Relaxed structures from a DFT study of SiOCH3 adsorbed on Si-terminated HfSi(210) (axes b < c < a)

They can include metastable forms and reference structures, such as a clean host or a free molecule. Learned potentials proposed many of the starting structures, and made any amorphous part.

A slab (CH3Hf24OSi25), relaxed in rev-vdW-DF2 with the first 20 atoms held:
54
Lattice="11.48 0 0 -4.7718 9.3161 0 0 0 22.5" pbc="T T F"
Si 0.788 1.233 6
Si 4.815 4.577 6
Si -1.598 5.891 6
Si 2.429 9.235 6
Hf 9.566 1.217 6.156
Hf 3.223 2.393 6.156
Hf 7.18 5.875 6.156
Hf 0.837 7.051 6.156
Hf 6.514 2.595 6.669
Hf 0.172 3.771 6.669
Hf 4.129 7.253 6.669
Hf -2.214 8.428 6.669
Si 4.923 0.411 6.825
Si 8.95 3.754 6.825
Si 2.537 5.069 6.825
Si 6.564 8.412 6.825
Si 2.329 3.303 8.543
Si 7.395 4.618 8.543
Si -0.057 7.961 8.543
Si 5.009 9.276 8.543
Hf 2.305 9.273 8.75
Hf 0.748 1.105 8.758
Hf 4.688 4.615 8.755
Hf -1.648 5.764 8.762
Hf 9.174 2.486 9.246
Hf 1.638 6.007 9.227
Hf 4.024 1.336 9.257
Si 0.082 3.758 9.342
Hf 6.799 7.15 9.25
Si 6.444 2.527 9.354
Si 4.07 7.184 9.355
Si -2.304 8.416 9.383
Hf 2.226 3.349 11.206
Hf 7.379 4.53 11.185
Hf -0.122 7.957 11.168
Hf 4.998 9.183 11.183
Si -0.157 2.077 11.284
Si 4.96 3.318 11.339
Si 2.577 7.982 11.347
Si -2.529 6.736 11.354
Hf 6.807 1.25 11.611
Hf -0.782 4.755 11.62
Hf 4.358 5.894 11.625
Hf 1.596 0.103 11.776
Si 4.148 1.113 12.108
Si 9.073 2.556 12.072
Si 1.611 5.865 12.051
Si 6.646 7.186 12.056
Si 2.579 2.115 13.634
O 1.627 0.568 13.868
H -0.175 1.238 14.705
C 0.621 0.501 14.9
H 6.904 8.806 14.885
H 1.094 0.706 15.871

A slab (CH3Hf24OSi25), relaxed in rev-vdW-DF2 with the first 20 atoms held:
54
Lattice="11.48 0 0 -4.7718 9.3161 0 0 0 22.5" pbc="T T F"
Si 0.788 1.233 6
Si 4.815 4.577 6
Si -1.598 5.891 6
Si 2.429 9.235 6
Hf 9.566 1.217 6.156
Hf 3.223 2.393 6.156
Hf 7.18 5.875 6.156
Hf 0.837 7.051 6.156
Hf 6.514 2.595 6.669
Hf 0.172 3.771 6.669
Hf 4.129 7.253 6.669
Hf -2.214 8.428 6.669
Si 4.923 0.411 6.825
Si 8.95 3.754 6.825
Si 2.537 5.069 6.825
Si 6.564 8.412 6.825
Si 2.329 3.303 8.543
Si 7.395 4.618 8.543
Si -0.057 7.961 8.543
Si 5.009 9.276 8.543
Hf 0.764 1.096 8.731
Hf 4.688 4.603 8.751
Hf -1.658 5.778 8.778
Hf 2.302 9.264 8.753
Hf 9.165 2.5 9.238
Hf 1.641 6.011 9.225
Hf 4.027 1.336 9.251
Hf 6.8 7.144 9.253
Si 4.065 7.174 9.343
Si 6.448 2.518 9.355
Si 0.076 3.789 9.36
Si -2.307 8.426 9.426
Si -0.233 2.022 11.066
Hf 2.239 3.308 11.19
Hf 7.394 4.514 11.195
Hf -0.134 7.979 11.2
Hf 4.955 9.142 11.161
Si 2.562 7.966 11.349
Si 4.967 3.314 11.35
Si -2.519 6.733 11.409
Hf 6.74 1.22 11.617
Hf 4.358 5.897 11.619
Hf -0.781 4.681 11.733
Hf 1.524 0.181 11.831
Si 4.044 1.166 12.031
Si 1.619 5.862 12.037
Si 9.033 2.496 12.084
Si 6.655 7.176 12.061
Si 0.711 2.678 13.257
O 0.815 0.976 13.814
H 10.399 0.299 14.398
C -0.062 0.406 14.809
H -4.444 8.734 15.083
H -0.083 1.069 15.686

A slab (CH3Hf24OSi25), relaxed in rev-vdW-DF2 with the first 20 atoms held:
54
Lattice="11.48 0 0 -4.7718 9.3161 0 0 0 22.5" pbc="T T F"
Si 0.788 1.233 6
Si 4.815 4.577 6
Si -1.598 5.891 6
Si 2.429 9.235 6
Hf 9.566 1.217 6.156
Hf 3.223 2.393 6.156
Hf 7.18 5.875 6.156
Hf 0.837 7.051 6.156
Hf 6.514 2.595 6.669
Hf 0.172 3.771 6.669
Hf 4.129 7.253 6.669
Hf -2.214 8.428 6.669
Si 4.923 0.411 6.825
Si 8.95 3.754 6.825
Si 2.537 5.069 6.825
Si 6.564 8.412 6.825
Si 2.329 3.303 8.543
Si 7.395 4.618 8.543
Si -0.057 7.961 8.543
Si 5.009 9.276 8.543
Hf 4.689 4.629 8.749
Hf 0.739 1.116 8.758
Hf -1.648 5.769 8.762
Hf 2.299 9.276 8.753
Hf 4.025 1.335 9.23
Hf 9.184 2.474 9.238
Hf 1.648 5.999 9.244
Si 6.452 2.534 9.348
Hf 6.783 7.141 9.264
Si -2.316 8.416 9.349
Si 0.076 3.764 9.352
Si 4.061 7.195 9.388
Hf 2.238 3.348 11.178
Hf 7.348 4.526 11.223
Hf -0.138 8.004 11.178
Hf 4.964 9.232 11.173
Si -0.148 2.092 11.349
Si 4.938 3.306 11.279
Si -2.53 6.752 11.335
Si 2.567 7.984 11.359
Hf 1.628 0.14 11.611
Hf 6.752 1.247 11.62
Hf -0.802 4.757 11.631
Hf 4.375 5.885 11.758
Si 4.017 1.212 12.063
Si 9.043 2.55 12.054
Si 1.587 5.854 12.055
Si 6.687 7.375 12.092
Si 6.546 5.508 13.649
O 4.745 5.67 13.86
H 3.083 6.257 14.925
H 4.414 7.469 14.88
C 4.172 6.397 14.965
H 4.577 5.998 15.906

A slab (CH3Hf24OSi25), relaxed in rev-vdW-DF2 with the first 20 atoms held:
54
Lattice="11.48 0 0 -4.7718 9.3161 0 0 0 22.5" pbc="T T F"
Si 0.788 1.233 6
Si 4.815 4.577 6
Si -1.598 5.891 6
Si 2.429 9.235 6
Hf 9.566 1.217 6.156
Hf 3.223 2.393 6.156
Hf 7.18 5.875 6.156
Hf 0.837 7.051 6.156
Hf 6.514 2.595 6.669
Hf 0.172 3.771 6.669
Hf 4.129 7.253 6.669
Hf -2.214 8.428 6.669
Si 4.923 0.411 6.825
Si 8.95 3.754 6.825
Si 2.537 5.069 6.825
Si 6.564 8.412 6.825
Si 2.329 3.303 8.543
Si 7.395 4.618 8.543
Si -0.057 7.961 8.543
Si 5.009 9.276 8.543
Hf 4.684 4.61 8.747
Hf 0.739 1.108 8.766
Hf -1.64 5.759 8.754
Hf 2.302 9.273 8.757
Hf 4.027 1.335 9.248
Hf 1.636 5.994 9.248
Hf 6.795 7.144 9.241
Hf 9.184 2.492 9.255
Si 4.069 7.179 9.344
Si -2.305 8.418 9.347
Si 6.453 2.521 9.355
Si 0.09 3.76 9.382
Hf 2.258 3.337 11.187
Hf 7.382 4.534 11.198
Hf -0.133 8.007 11.18
Hf 5.017 9.157 11.173
Si -0.107 2.074 11.339
Si 4.955 3.323 11.336
Si -2.533 6.761 11.28
Si 2.582 7.986 11.35
Hf 1.601 0.085 11.627
Hf 6.723 1.235 11.626
Hf 4.369 5.905 11.618
Hf -0.802 4.757 11.775
Si 6.664 7.215 12.05
Si 3.993 1.191 12.074
Si 9.083 2.396 12.073
Si 1.643 5.862 12.051
Si 8.544 4.135 13.602
O -1.259 4.781 13.888
H -1.589 6.689 14.693
C -1.012 5.775 14.906
H 0.061 6.006 14.89
H -1.303 5.365 15.884

A slab (CH3Hf24OSi25), relaxed in rev-vdW-DF2 with the first 20 atoms held:
54
Lattice="11.48 0 0 -4.7718 9.3161 0 0 0 22.5" pbc="T T F"
Si 0.788 1.233 6
Si 4.815 4.577 6
Si -1.598 5.891 6
Si 2.429 9.235 6
Hf 9.566 1.217 6.156
Hf 3.223 2.393 6.156
Hf 7.18 5.875 6.156
Hf 0.837 7.051 6.156
Hf 6.514 2.595 6.669
Hf 0.172 3.771 6.669
Hf 4.129 7.253 6.669
Hf -2.214 8.428 6.669
Si 4.923 0.411 6.825
Si 8.95 3.754 6.825
Si 2.537 5.069 6.825
Si 6.564 8.412 6.825
Si 2.329 3.303 8.543
Si 7.395 4.618 8.543
Si -0.057 7.961 8.543
Si 5.009 9.276 8.543
Hf 2.303 9.301 8.716
Hf 0.734 1.115 8.757
Hf 4.691 4.592 8.753
Hf -1.652 5.769 8.76
Hf 4.031 1.344 9.245
Hf 1.647 5.979 9.232
Hf 6.795 7.138 9.233
Hf 9.182 2.485 9.254
Si -2.315 8.425 9.338
Si 6.46 2.523 9.408
Si 0.074 3.762 9.355
Si 4.093 7.153 9.367
Si 2.49 7.968 11
Hf 2.227 3.355 11.194
Hf 7.358 4.533 11.202
Hf -0.198 8.018 11.175
Hf 4.942 9.202 11.181
Si -0.17 2.075 11.35
Si -2.549 6.739 11.332
Si 4.945 3.341 11.387
Hf 1.579 0.092 11.619
Hf -0.848 4.722 11.616
Hf 6.743 1.161 11.725
Hf 4.308 5.952 11.793
Si 6.674 7.216 12.008
Si 3.959 1.214 12.064
Si 9.009 2.547 12.076
Si 1.503 5.878 12.111
Si 2.526 7.817 13.371
O 3.959 6.707 13.813
H 5.42 7.933 14.688
C 4.821 7.037 14.92
H 5.496 6.189 15.093
H 4.203 7.216 15.812
